Relaxed structures: Fm-3m ThN(100) on Pm-3m PbTiO3(100)

5 cells of ThN(100) on 4 of PbTiO3(100), with [031] along [010]; the film is strained by −3.7% and −3.7% in the plane and +3.0% along its normal. The learned potential PET-MAD placed the film on the substrate, for up to three pairs of terminations. DFT then relaxed up to 6 Å on each side of the interface, with the rest of the substrate held and the rest of the film rigid, and the same atoms of each slab alone.

The strained slab of Fm-3m ThN(100) alone (25 N and 25 Th atoms), relaxed in r2SCAN+rVV10:
50
Lattice="7.8592 0 0 0 7.8592 0 0 0 24" pbc="T T F"
N 5.233 0.513 6.756
Th 2.876 1.299 6.766
N 0.517 2.085 6.756
Th 6.019 2.871 6.766
N 3.661 3.657 6.756
Th 1.304 4.443 6.766
N 6.805 5.229 6.756
Th 4.447 6.015 6.766
N 2.089 6.8 6.756
Th 7.591 7.587 6.766
N 2.875 1.299 9.337
N 6.019 2.871 9.336
N 1.303 4.443 9.336
N 4.447 6.015 9.336
N 7.591 7.587 9.336
Th 5.233 0.513 9.379
Th 0.517 2.085 9.379
Th 3.661 3.657 9.379
Th 6.805 5.229 9.379
Th 2.089 6.801 9.379
N 5.232 0.514 11.998
Th 2.875 1.298 11.998
N 0.517 2.086 11.998
Th 6.019 2.87 11.998
N 3.66 3.658 11.998
Th 1.304 4.442 11.998
N 6.804 5.229 11.998
Th 4.447 6.014 11.998
N 2.089 6.801 11.998
Th 7.591 7.586 11.998
Th 5.236 0.505 14.572
Th 0.52 2.077 14.572
Th 3.664 3.649 14.572
Th 6.808 5.221 14.572
Th 2.092 6.792 14.572
N 2.88 1.296 14.732
N 6.023 2.868 14.732
N 1.308 4.44 14.732
N 4.452 6.012 14.732
N 7.595 7.584 14.732
N 5.239 0.513 17.064
N 0.524 2.085 17.064
N 3.668 3.657 17.064
N 6.811 5.229 17.064
N 2.096 6.801 17.064
Th 2.882 1.289 17.184
Th 6.026 2.861 17.184
Th 1.31 4.433 17.184
Th 4.454 6.005 17.184
Th 7.598 7.577 17.184

The interface (25 N, 60 O, 20 Pb, 25 Th and 20 Ti atoms), relaxed in r2SCAN+rVV10:
150
Lattice="7.8592 0 0 0 7.8592 0 0 0 44.8" pbc="T T F"
O 2.028 0.051 7.075
O 5.957 0.051 7.075
O 0.057 2.022 7.071
O 3.987 2.022 7.071
O 2.028 3.98 7.075
O 5.957 3.98 7.075
O 0.057 5.951 7.071
O 3.987 5.951 7.071
Ti 1.885 1.895 7.215
Ti 5.815 1.895 7.215
Ti 1.885 5.824 7.215
Ti 5.815 5.824 7.215
Pb 3.807 3.829 8.907
Pb 7.737 3.829 8.907
Pb 3.807 7.758 8.907
Pb 7.737 7.758 8.907
O 2.018 2.011 9.04
O 5.947 2.011 9.04
O 2.018 5.941 9.04
O 5.947 5.941 9.04
O 2.021 0.035 11.04
O 5.951 0.035 11.04
O 0.043 2.012 11.038
O 3.972 2.012 11.038
O 2.021 3.965 11.04
O 5.951 3.965 11.04
O 0.043 5.941 11.038
O 3.972 5.941 11.038
Ti 1.895 1.903 11.06
Ti 5.824 1.903 11.06
Ti 1.895 5.833 11.06
Ti 5.824 5.833 11.06
Pb 0 0 12.981
Pb 3.93 0 12.981
O 1.965 1.965 12.981
O 5.894 1.965 12.981
Pb 0 3.93 12.981
Pb 3.93 3.93 12.981
O 1.965 5.894 12.981
O 5.894 5.894 12.981
O 1.965 0 14.945
O 5.894 0 14.945
O 0 1.965 14.945
Ti 1.965 1.965 14.945
O 3.93 1.965 14.945
Ti 5.894 1.965 14.945
O 1.965 3.93 14.945
O 5.894 3.93 14.945
O 0 5.894 14.945
Ti 1.965 5.894 14.945
O 3.93 5.894 14.945
Ti 5.894 5.894 14.945
Pb 0 0 16.91
Pb 3.93 0 16.91
O 1.965 1.965 16.91
O 5.894 1.965 16.91
Pb 0 3.93 16.91
Pb 3.93 3.93 16.91
O 1.965 5.894 16.91
O 5.894 5.894 16.91
O 1.965 0 18.875
O 5.894 0 18.875
O 0 1.965 18.875
Ti 1.965 1.965 18.875
O 3.93 1.965 18.875
Ti 5.894 1.965 18.875
O 1.965 3.93 18.875
O 5.894 3.93 18.875
O 0 5.894 18.875
Ti 1.965 5.894 18.875
O 3.93 5.894 18.875
Ti 5.894 5.894 18.875
Pb 0.016 3.944 20.664
Pb 3.918 3.944 20.693
Pb 0.018 7.838 20.666
Pb 3.922 7.84 20.664
O 1.946 1.899 20.88
O 5.963 1.949 20.878
O 1.896 5.912 20.871
O 5.909 5.964 20.877
O 3.974 1.918 22.778
Ti 2.011 1.968 22.806
Ti 5.898 2.006 22.775
O 1.916 3.89 22.769
O 5.951 3.97 22.778
Ti 5.851 5.898 22.816
O 3.89 5.95 22.767
Ti 1.967 5.844 22.85
O 5.932 0.045 23.026
O 0.036 1.932 23.034
O 7.821 5.937 23.014
O 1.928 7.828 23.021
Pb 0.002 0.002 24.428
Pb 3.933 0.003 24.372
Pb 7.828 3.918 24.377
Pb 3.947 3.9 24.53
O 2.287 1.994 24.904
O 5.868 2.298 24.925
O 1.989 5.602 24.875
O 5.594 5.873 24.886
Th 2.991 1.556 27.174
Th 6.283 2.972 27.188
Th 1.572 4.847 27.169
Th 4.867 6.267 27.167
N 3.925 3.913 27.473
N 5.39 0.722 27.564
N 0.752 2.45 27.565
N 7.112 5.374 27.559
N 2.467 7.088 27.559
Th 0.001 7.839 27.69
N 3.13 1.587 29.923
N 6.252 3.11 29.927
N 1.606 4.71 29.914
N 4.73 6.232 29.921
Th 5.483 0.749 30.049
Th 0.771 2.357 30.049
Th 3.928 3.911 30.001
Th 7.089 5.464 30.048
Th 2.376 7.069 30.047
N 0 7.84 30.185
N 5.501 0.767 32.685
Th 3.144 1.552 32.684
N 0.786 2.339 32.685
Th 6.288 3.123 32.684
N 3.929 3.911 32.685
Th 1.572 4.695 32.684
N 7.073 5.483 32.685
Th 4.716 6.267 32.684
N 2.357 7.054 32.685
Th 0.001 7.839 32.684
Th 5.505 0.758 35.259
Th 0.789 2.33 35.259
Th 3.933 3.902 35.259
Th 7.076 5.474 35.259
Th 2.361 7.045 35.259
N 3.149 1.55 35.419
N 6.292 3.122 35.419
N 1.577 4.693 35.419
N 4.72 6.265 35.419
N 0.005 7.837 35.419
N 5.508 0.766 37.751
N 0.793 2.338 37.751
N 3.937 3.91 37.751
N 7.08 5.482 37.751
N 2.365 7.054 37.751
Th 3.151 1.542 37.87
Th 6.295 3.114 37.87
Th 1.579 4.686 37.87
Th 4.723 6.258 37.87
Th 0.007 7.83 37.87
